Relaxed structures: P63/mmc Co(0001) on Fm-3m BaF2(111)

3 cells of Co(0001) on 1 of BaF2(111), with [01-10] along [10-1]; the film is strained by +1.9% and +1.9% in the plane and −2.1% along its normal. The learned potential PET-MAD placed the film on the substrate, for up to three pairs of terminations. DFT then relaxed up to 6 Å on each side of the interface, with the rest of the substrate held and the rest of the film rigid, and the same atoms of each slab alone.

The interface (Ba6Co18F12), relaxed in r2SCAN+rVV10:
36
Lattice="4.3524 0 0 -2.1762 3.7693 0 0 0 44.8" pbc="T T F"
F 2.177 3.768 6.701
Ba 2.173 1.251 7.526
F -0.001 2.509 8.434
F 2.177 1.258 10.17
Ba -0.005 2.512 11.08
F 0 0 11.981
F 0 2.513 13.758
Ba 0 0 14.646
F 2.176 1.256 15.535
F 0 0 17.312
Ba 2.176 1.256 18.2
F 0 2.513 19.088
F 2.176 1.256 20.865
Ba -0.001 2.513 21.74
F 4.351 0 22.632
F -0.005 2.512 24.384
Ba 2.17 3.768 25.263
F 2.17 1.255 26.066
Co 2.158 1.256 28.186
Co -0.017 2.51 28.415
Co 4.331 0 28.464
Co 2.85 0.024 30.273
Co 0.743 1.258 30.273
Co 2.867 2.468 30.271
Co 4.334 0.001 32.28
Co 2.16 1.261 32.329
Co -0.019 2.515 32.291
Co 2.885 0.005 34.246
Co 0.709 1.261 34.246
Co 2.885 2.518 34.246
Co 4.336 0.005 36.206
Co 2.16 1.261 36.206
Co -0.017 2.518 36.206
Co 2.885 0.005 38.166
Co 0.709 1.261 38.166
Co 2.885 2.518 38.166

The strained slab of P63/mmc Co(0001) alone (Co18), relaxed in r2SCAN+rVV10:
18
Lattice="4.3524 0 0 -2.1762 3.7693 0 0 0 23.04" pbc="T T F"
Co 4.336 0.004 6.621
Co 2.16 1.26 6.621
Co -0.017 2.517 6.621
Co 2.884 0.001 8.516
Co 0.707 1.258 8.516
Co 2.884 2.514 8.516
Co 4.336 0.004 10.557
Co 2.16 1.261 10.557
Co -0.016 2.517 10.557
Co 2.884 0.002 12.5
Co 0.708 1.258 12.5
Co 2.884 2.515 12.5
Co 4.335 0.002 14.46
Co 2.159 1.258 14.46
Co -0.018 2.515 14.46
Co 2.884 0.002 16.419
Co 0.708 1.258 16.419
Co 2.884 2.515 16.419
